Relaxed structures from a DFT study of a free-standing (211) film of 5 cation layers cut from antipolar orthorhombic (Pbca) Hf0.5Zr0.5O2; indexed on a 10.0 × 5.2 × 5.1 Å cell, Hf and Zr in alternate planes, with 4 H2O taken up on each face per 90 Å² cell

They can include metastable forms, forms that only their symmetry keeps from distorting, and reference structures, such as a clean host or a free molecule. Many lattices were held, and may come from another functional. Learned potentials proposed many of the starting structures, and made any amorphous part.

A film (16 H, 20 Hf, 88 O and 20 Zr atoms), relaxed in r2SCAN+rVV10:
144
Lattice="7.2856 0 0 0.2476 12.3884 0 0 0 31.2" pbc="T T F"
H 7.371 8.279 6.988
H 2.374 5.52 7.154
H 4.316 11.058 7.331
O 1.456 5.395 7.436
H 1.051 6.32 7.379
O 0.638 7.925 7.693
O 5.173 10.806 7.687
H 6.989 3.606 7.782
H 5.151 9.255 7.969
H 4.611 3.076 8.068
H 1.763 9.04 8.124
O 6.292 3.239 8.338
O 5.147 8.356 8.435
O 3.842 3.38 8.6
O 2.417 9.572 8.667
O 3.442 6.213 8.876
O 7.017 0.196 8.965
O 3.36 12.355 9.029
O 6.937 5.839 9.176
O 7.051 10.085 9.494
Zr 5.086 5.054 9.573
Zr 6.893 8 9.598
Zr 1.517 11.328 9.593
Hf 5.449 11.485 9.589
O 1.382 3.223 9.674
Hf 1.672 5.291 9.701
Zr 3.088 1.835 9.844
Hf 3.557 8.139 9.811
Hf 6.986 2.021 9.957
O 5.039 1.169 10.242
O 1.62 7.389 10.264
O 5.249 7.029 10.611
O 4.273 10.033 10.565
O 1.411 0.862 10.678
O 5.869 3.724 10.878
O 3.292 4.836 10.962
O 1.622 10.561 11.432
O 0.682 5.451 11.657
O 7.055 8.415 11.746
O 6.208 11.669 11.686
O 3.373 2.246 11.873
O 3.416 8.045 11.965
O 7.006 1.926 12.109
O 3.521 12.223 12.448
Zr 5.045 1.005 12.536
Zr 1.487 7.243 12.476
Zr 3.406 10.194 12.556
Zr 6.882 4.039 12.677
Hf 5.39 7.418 12.7
Hf 1.632 1.187 12.774
Hf 7.278 10.338 12.791
Hf 3.514 4.15 12.854
O 5.189 5.404 12.944
O 1.54 3.278 13.253
O 5.367 9.532 13.271
O 1.739 9.177 13.529
O 5.15 2.92 13.566
O 2.511 5.897 13.635
O 0.806 12.096 13.643
O 7.101 7.057 13.879
O 5.163 0.213 14.402
O 4.387 7.652 14.602
O 2.477 1.4 14.678
O 3.516 10.577 14.707
O 7.131 4.395 14.805
O 7.176 10.174 14.959
O 3.479 4.046 15.07
O 7.052 1.95 15.378
Zr 5.238 9.407 15.445
Zr 1.512 3.177 15.476
Zr 3.372 6.161 15.563
Hf 1.865 9.559 15.632
Zr 7.155 12.317 15.607
Hf 5.4 3.325 15.666
Hf 3.535 0.065 15.799
Hf 7.259 6.291 15.768
O 1.671 7.536 15.839
O 5.303 5.424 16.162
O 1.859 11.68 16.28
O 1.627 5.084 16.452
O 4.352 1.828 16.591
O 6.258 8.026 16.55
O 5.494 11.3 16.553
O 3.563 9.226 16.843
O 1.622 2.382 17.366
O 0.894 9.773 17.549
O 6.225 3.531 17.598
O 7.022 0.316 17.727
O 3.609 6.561 17.691
O 7.243 6.192 17.979
O 3.668 12.324 17.971
O 3.533 4.081 18.261
Zr 5.252 5.315 18.393
Zr 3.38 2.069 18.537
Zr 7.142 8.299 18.451
Zr 1.747 11.52 18.459
Hf 1.886 5.447 18.551
Hf 3.73 8.461 18.71
Hf 5.617 11.681 18.679
Hf 7.287 2.233 18.77
O 5.453 9.648 18.77
O 1.781 7.542 19.128
O 5.368 1.418 19.276
O 5.391 7.229 19.386
O 1.707 1.077 19.515
O 0.782 4.026 19.547
O 2.773 10.143 19.538
O 7.353 11.276 19.804
O 5.434 4.603 20.287
O 2.888 5.71 20.346
O 3.515 2.471 20.642
O 7.355 8.621 20.561
O 4.719 11.827 20.64
O 7.157 2.075 20.977
O 3.751 8.301 20.997
Zr 1.787 7.446 21.292
Zr 5.213 1.329 21.435
Hf 5.691 7.652 21.382
Hf 1.868 1.488 21.634
Zr 7.087 4.184 21.559
O 7.363 6.268 21.572
Hf 0.214 10.52 21.639
Hf 3.675 4.42 21.662
Zr 3.569 10.386 21.661
O 1.934 11.778 21.725
O 1.827 3.605 22.068
O 5.691 9.503 22.222
O 1.739 9.269 22.291
O 5.31 3.265 22.394
O 4.934 6.1 22.584
O 6.596 12.225 22.571
O 3.581 1.109 22.797
O 2.504 6.114 22.888
H 7.012 0.378 23.094
H 4.198 6.386 23.163
H 3.585 0.22 23.277
H 1.808 5.743 23.443
O 0.834 1.509 23.513
O 3.846 11.058 23.575
H 0.436 3.121 23.881
O 7.321 4.046 23.859
H 4.717 10.819 23.909
H 6.402 3.91 24.13
H 1.386 1.145 24.212

A film (16 H, 20 Hf, 88 O and 20 Zr atoms), relaxed in r2SCAN+rVV10:
144
Lattice="7.2856 0 0 0.2476 12.3884 0 0 0 31" pbc="T T F"
H 7.366 8.278 7.015
H 2.368 5.519 7.173
H 1.046 6.319 7.4
H 4.313 11.05 7.353
O 1.45 5.394 7.456
O 0.633 7.922 7.718
O 5.17 10.799 7.71
H 6.985 3.599 7.795
H 5.147 9.248 7.993
H 4.612 3.077 8.091
H 1.759 9.035 8.149
O 6.291 3.232 8.355
O 5.142 8.35 8.46
O 3.84 3.379 8.619
O 2.414 9.567 8.692
O 3.436 6.211 8.899
O 7.013 0.191 8.987
O 3.357 12.35 9.05
O 6.932 5.837 9.199
O 7.046 10.08 9.518
Zr 5.081 5.056 9.596
Zr 6.889 7.996 9.625
Zr 1.514 11.323 9.617
Hf 5.445 11.479 9.61
O 1.38 3.222 9.694
Hf 1.667 5.292 9.723
Hf 3.553 8.137 9.838
Zr 3.083 1.833 9.858
Hf 6.984 2.018 9.974
O 5.035 1.167 10.259
O 1.616 7.388 10.29
O 5.245 7.026 10.637
O 4.268 10.029 10.589
O 1.407 0.859 10.695
O 5.865 3.722 10.894
O 3.287 4.838 10.986
O 1.618 10.552 11.454
O 0.677 5.451 11.681
O 6.202 11.664 11.706
O 7.051 8.41 11.774
O 3.366 2.247 11.887
O 3.411 8.041 11.994
O 7.003 1.925 12.127
Zr 5.039 1.007 12.542
Zr 1.482 7.241 12.505
O 3.515 12.221 12.468
Zr 3.401 10.19 12.583
Zr 6.877 4.039 12.695
Hf 5.386 7.415 12.732
Hf 1.629 1.19 12.791
Hf 7.272 10.328 12.813
Hf 3.508 4.151 12.875
O 5.185 5.401 12.966
O 1.536 3.283 13.272
O 5.36 9.526 13.299
O 5.142 2.919 13.58
O 1.737 9.174 13.557
O 2.506 5.894 13.668
O 0.804 12.091 13.653
O 7.096 7.061 13.913
O 5.159 0.213 14.407
O 4.383 7.642 14.636
O 2.479 1.406 14.686
O 3.513 10.568 14.734
O 7.125 4.409 14.822
O 7.173 10.166 14.98
O 3.475 4.048 15.098
O 7.051 1.954 15.378
Zr 1.507 3.194 15.496
Zr 5.231 9.394 15.482
Zr 3.354 6.154 15.601
Zr 7.15 12.317 15.595
Hf 5.404 3.33 15.676
Hf 1.862 9.551 15.667
Hf 3.533 0.067 15.796
Hf 7.261 6.294 15.808
O 1.669 7.53 15.863
O 5.29 5.432 16.196
O 1.854 11.678 16.277
O 1.619 5.082 16.508
O 4.364 1.83 16.601
O 6.258 8.027 16.6
O 5.495 11.302 16.553
O 3.555 9.208 16.879
O 1.647 2.345 17.346
O 6.248 3.544 17.587
O 0.882 9.784 17.593
O 7.034 0.309 17.712
O 3.587 6.547 17.751
O 7.245 6.201 18.018
O 3.67 12.313 17.956
O 3.507 4.098 18.362
Zr 5.273 5.332 18.406
Zr 1.732 11.558 18.427
Zr 3.393 2.07 18.533
Zr 7.122 8.301 18.522
Hf 7.305 2.231 18.749
Hf 1.872 5.493 18.661
Hf 5.621 11.689 18.662
Hf 3.725 8.411 18.76
O 5.431 9.664 18.805
O 5.394 1.434 19.249
O 1.763 7.6 19.185
O 5.372 7.221 19.441
O 1.73 1.07 19.5
O 0.832 3.969 19.54
O 2.8 10.181 19.548
O 7.356 11.337 19.828
O 5.421 4.467 20.225
O 2.76 5.72 20.536
O 7.287 8.718 20.626
O 4.706 11.899 20.595
O 3.545 2.387 20.664
O 7.211 2.053 20.939
O 3.689 8.3 21.007
O 7.317 6.192 21.158
Zr 5.299 1.321 21.427
Zr 1.641 7.506 21.433
Zr 3.538 10.399 21.444
Zr 7.154 4.184 21.532
Hf 3.775 4.293 21.548
Hf 5.661 7.695 21.521
Hf 1.878 1.47 21.657
Hf 7.458 10.584 21.661
O 1.965 11.803 21.731
O 1.878 3.597 22.15
O 5.488 9.713 22.157
O 1.77 9.421 22.319
O 5.431 3.234 22.392
O 4.74 6.015 22.478
O 6.619 12.27 22.613
O 3.656 1.061 22.799
H 3.932 6.354 22.97
H 7.071 0.433 23.129
O 2.369 6.585 23.206
O 7.022 7.645 23.155
O 0.933 1.34 23.504
H 1.063 5.249 23.634
H 3.615 0.881 23.739
O 0.117 4.987 23.657
H 6.962 5.869 23.682
H 6.973 8.379 23.775
H 0.724 2.145 23.984
H 2.131 7.097 23.985

A film (16 H, 20 Hf, 88 O and 20 Zr atoms), relaxed in r2SCAN+rVV10:
144
Lattice="7.2856 0 0 0.2476 12.3884 0 0 0 31.2" pbc="T T F"
H 7.385 8.269 6.985
H 2.387 5.511 7.15
H 4.33 11.046 7.327
O 1.469 5.386 7.432
H 1.065 6.311 7.375
O 0.652 7.915 7.69
O 5.187 10.795 7.684
H 7.001 3.594 7.777
H 5.165 9.244 7.966
H 4.625 3.068 8.068
H 1.777 9.03 8.121
O 6.305 3.228 8.334
O 5.161 8.345 8.432
O 3.855 3.371 8.599
O 2.431 9.562 8.664
O 3.456 6.203 8.873
O 7.03 0.186 8.962
O 3.374 12.345 9.026
O 6.951 5.83 9.173
O 7.064 10.075 9.491
Zr 5.1 5.046 9.571
Zr 6.907 7.99 9.596
Zr 1.531 11.319 9.589
Hf 5.462 11.475 9.585
O 1.396 3.214 9.67
Hf 1.686 5.282 9.697
Zr 3.101 1.826 9.84
Hf 3.571 8.128 9.808
Hf 6.999 2.011 9.953
O 5.052 1.16 10.238
O 1.633 7.379 10.261
O 5.264 7.019 10.608
O 4.287 10.022 10.562
O 1.423 0.852 10.674
O 5.883 3.715 10.873
O 3.304 4.829 10.962
O 1.636 10.55 11.427
O 0.695 5.442 11.654
O 7.069 8.403 11.745
O 6.219 11.659 11.682
O 3.385 2.239 11.869
O 3.429 8.033 11.962
O 7.019 1.918 12.106
O 3.534 12.215 12.443
Zr 5.057 0.997 12.529
Zr 1.501 7.232 12.474
Zr 3.42 10.184 12.551
Zr 6.895 4.032 12.673
Hf 5.403 7.407 12.699
Hf 1.645 1.18 12.772
Hf 7.29 10.326 12.785
Hf 3.525 4.143 12.852
O 5.201 5.393 12.94
O 1.552 3.271 13.251
O 5.378 9.519 13.267
O 1.753 9.166 13.525
O 5.161 2.912 13.561
O 2.52 5.886 13.64
O 0.821 12.085 13.635
O 7.113 7.046 13.879
O 5.177 0.209 14.396
O 4.398 7.636 14.601
O 2.492 1.394 14.673
O 3.53 10.567 14.7
O 7.145 4.391 14.804
O 7.187 10.163 14.95
O 3.491 4.039 15.075
O 7.067 1.942 15.37
Zr 5.248 9.394 15.442
Zr 1.525 3.175 15.478
Zr 3.374 6.152 15.571
Hf 1.876 9.55 15.628
Zr 7.171 12.306 15.597
Hf 5.418 3.314 15.657
Hf 3.549 0.055 15.789
Hf 7.277 6.283 15.771
O 1.682 7.525 15.833
O 5.31 5.413 16.165
O 1.875 11.668 16.269
O 1.637 5.074 16.476
O 6.267 8.01 16.547
O 5.509 11.291 16.539
O 4.364 1.826 16.588
O 3.571 9.207 16.832
O 1.65 2.374 17.357
O 0.895 9.768 17.539
O 6.234 3.518 17.593
O 7.04 0.309 17.708
O 3.609 6.537 17.713
O 7.249 6.187 17.989
O 3.69 12.311 17.958
O 3.529 4.087 18.362
Zr 5.279 5.316 18.372
Zr 1.761 11.519 18.449
Zr 3.405 2.051 18.525
Zr 7.137 8.302 18.452
Hf 1.891 5.462 18.601
Hf 3.722 8.459 18.713
Hf 5.636 11.671 18.664
Hf 7.311 2.219 18.765
O 5.453 9.641 18.752
O 1.774 7.557 19.11
O 5.402 1.396 19.271
O 5.367 7.219 19.392
O 1.738 1.072 19.496
O 2.782 10.151 19.52
O 0.794 4.009 19.552
O 7.366 11.274 19.79
O 5.453 4.575 20.256
O 2.751 5.719 20.507
O 3.574 2.391 20.64
O 7.311 8.626 20.56
O 4.765 11.796 20.643
O 7.21 2.047 20.956
O 3.705 8.316 20.982
Zr 1.706 7.494 21.304
Zr 5.281 1.277 21.445
Hf 5.621 7.614 21.398
Hf 3.789 4.291 21.543
O 7.272 6.264 21.51
Hf 1.897 1.451 21.649
Zr 7.158 4.158 21.574
Hf 7.464 10.52 21.634
Zr 3.559 10.388 21.654
O 1.948 11.775 21.684
O 1.914 3.605 22.089
O 5.668 9.468 22.232
O 1.702 9.32 22.295
O 5.431 3.246 22.38
O 4.654 6.079 22.524
O 6.623 12.206 22.598
O 3.632 1.09 22.799
H 3.837 6.408 22.986
H 7.069 0.382 23.103
O 2.18 6.664 23.222
H 3.625 0.218 23.301
O 0.83 1.446 23.453
O 3.838 11.028 23.579
H 0.96 5.419 23.684
O 0.206 4.776 23.758
H 2.137 7.336 23.912
H 4.7 10.763 23.916
H 1.354 1.183 24.215
H 0.574 3.979 24.166
